Relaxed point defects in Sr2La2Bi3 (I213)

Each is one defect in a periodic cell, named by the atoms that it adds and removes. Nearby atoms may have rearranged, and its site needn't be the most stable one. Unless it was free, the lattice is the bulk crystal's, which may come from another functional.

One Sr vacancy (Bi24La16Sr15, net moment 5.5 μB), relaxed in r2SCAN+rVV10:
55
Lattice="9.974 9.974 0 0 -9.974 9.974 9.974 0 -9.974" pbc="T T T"
La 16.795 8.16 -8.183
Bi 16.138 4.987 -7.474
La 13.128 3.154 -6.82
Sr 10.704 -0.577 -6.047
Bi 9.94 2.596 -6.044
Sr 19.245 5.763 -5.714
Bi 7.506 -1.155 -5.002
Bi 12.474 6.164 -4.987
Sr 15.692 5.718 -4.256
Sr 14.211 -0.738 -4.204
Sr 14.234 9.271 -4.211
Bi 14.962 2.5 -3.81
La 8.172 1.811 -3.184
La 18.134 1.791 -3.153
La 11.777 3.186 -3.191
Bi 11.113 -0.016 -2.577
Bi 8.819 -5.002 -2.468
Bi 8.808 5.007 -2.488
La 11.785 -3.184 -1.802
La 8.169 -1.805 -1.805
La 11.765 6.821 -1.814
Bi 4.972 -2.468 -1.155
Bi 14.981 -2.488 -1.166
Sr 14.232 0.736 -0.707
Sr 5.77 4.237 -0.738
Sr 15.737 4.26 -0.703
Sr 3.927 0.73 -0.577
Bi 12.57 -6.044 -0.034
Bi 7.397 1.139 -0.016
Bi 17.483 1.112 0.028
Bi 12.485 3.805 -0.009
Sr 9.398 -6.047 0.73
Sr 10.66 0.686 0.686
Sr 9.267 4.258 0.736
Bi 9.958 -2.577 1.139
Bi 10.002 7.509 1.112
La 3.173 -3.189 1.806
La 13.16 -3.191 1.803
La 6.79 -1.802 1.811
Bi 6.166 -4.99 2.508
Bi 13.78 -0.009 2.511
Bi 3.93 -0.034 2.596
La 6.785 -8.168 3.173
La 6.783 1.803 3.186
La 13.156 3.182 3.182
Bi 9.965 2.511 3.805
Sr 9.236 -4.204 4.237
Sr 10.71 -0.707 4.258
Bi 2.508 -3.808 4.984
Bi 7.486 -1.166 5.007
Sr 5.731 -4.243 5.731
Bi 4.984 -7.466 6.166
La 1.806 -6.801 6.785
Bi 11.086 0.028 7.509
La 8.212 -1.762 8.212

One La vacancy (Bi24La15Sr16, net moment 4.4 μB), relaxed in r2SCAN+rVV10:
55
Lattice="9.974 9.974 0 0 -9.974 9.974 9.974 0 -9.974" pbc="T T T"
Sr 10.806 0.832 -9.142
La 16.759 8.221 -8.166
Bi 16.254 5.086 -7.503
Bi 9.894 2.504 -6.152
Sr 10.701 -0.713 -5.723
Sr 19.226 5.733 -5.714
Bi 7.478 -1.166 -4.975
Bi 12.445 6.28 -4.888
Sr 15.67 5.696 -4.278
Sr 14.241 -0.737 -4.246
Sr 14.234 9.252 -4.241
Bi 15.06 2.471 -3.694
La 11.899 3.164 -3.518
La 8.192 1.816 -3.184
La 18.195 1.808 -3.189
Bi 8.808 -4.975 -2.496
Bi 11.161 0.033 -2.506
Bi 8.817 4.99 -2.49
La 11.79 -3.184 -1.782
La 8.181 -1.793 -1.793
La 11.782 6.785 -1.753
Bi 4.999 -2.496 -1.166
Bi 14.964 -2.49 -1.157
Sr 4.251 0.727 -0.713
Sr 14.251 0.745 -0.714
Sr 5.728 4.267 -0.737
Sr 15.707 4.26 -0.722
Bi 12.478 -6.152 -0.08
Bi 12.454 3.787 -0.104
Bi 7.468 1.187 0.033
Bi 17.504 1.172 0.008
Sr 9.261 -5.723 0.727
Sr 10.703 0.729 0.729
Sr 9.26 4.277 0.745
Bi 10.007 -2.506 1.187
Bi 9.982 7.53 1.172
La 3.159 -3.231 1.821
La 6.79 -1.782 1.816
La 13.138 -3.518 1.925
Bi 6.139 -4.969 2.495
Bi 3.822 -0.08 2.504
Bi 13.761 -0.104 2.48
La 13.114 3.14 3.14
La 6.743 -8.153 3.159
La 6.456 1.925 3.164
Bi 9.87 2.48 3.787
Sr 9.237 -4.246 4.267
Sr 10.719 -0.714 4.277
Bi 2.495 -3.835 5.005
Bi 7.484 -1.157 4.99
Sr 5.721 -4.253 5.721
Bi 5.005 -7.479 6.139
La 1.821 -6.815 6.743
Bi 11.146 0.008 7.53
La 8.189 -1.785 8.189

One Bi vacancy (Bi23La16Sr16, net moment 8.8 μB), relaxed in r2SCAN+rVV10:
55
Lattice="9.974 9.974 0 0 -9.974 9.974 9.974 0 -9.974" pbc="T T T"
Sr 10.6 0.758 -9.256
La 16.774 8.227 -8.188
Bi 16.172 5.04 -7.478
La 13.234 3.235 -6.804
Bi 10.004 2.469 -6.172
Sr 10.6 -0.758 -5.705
Sr 19.218 5.707 -5.719
Bi 7.441 -1.188 -4.956
Bi 12.478 6.166 -4.964
Sr 14.186 -0.697 -4.446
Sr 15.7 5.732 -4.248
Sr 14.214 9.273 -4.214
Bi 14.964 2.484 -3.843
La 8.164 1.795 -3.182
La 18.158 1.801 -3.219
La 11.786 3.179 -3.221
Bi 8.809 -4.987 -2.494
Bi 11.148 -0.003 -2.506
Bi 8.808 4.987 -2.494
La 11.777 -3.188 -1.787
La 8.184 -1.801 -1.768
La 11.786 6.795 -1.766
Bi 14.962 -2.506 -1.205
Bi 4.99 -2.484 -1.144
Sr 14.214 0.701 -0.773
Sr 5.716 4.234 -0.716
Sr 15.7 4.243 -0.739
Sr 4.212 0.697 -0.541
Bi 12.465 -6.208 0.002
Bi 7.465 1.151 0.021
Bi 17.415 1.188 -0.031
Bi 12.478 3.808 -0.023
Sr 9.244 -5.707 0.732
Sr 10.714 0.737 0.728
Sr 9.264 4.281 0.732
Bi 9.997 -2.498 1.177
Bi 10.004 7.505 1.185
La 3.26 -3.235 1.817
La 13.181 -3.224 1.81
La 6.8 -1.864 1.801
Bi 6.198 -5.04 2.491
Bi 13.78 0 2.494
La 6.8 -8.227 3.201
La 6.8 1.864 3.186
La 13.181 3.224 3.177
Bi 9.997 2.498 3.81
Sr 9.264 -4.281 4.255
Sr 10.714 -0.737 4.259
Bi 2.491 -3.766 4.985
Bi 7.465 -1.151 4.966
Sr 5.716 -4.234 5.703
Bi 4.988 -7.469 6.192
La 1.803 -6.786 6.774
Bi 11.148 0.003 7.493
La 8.164 -1.795 8.169
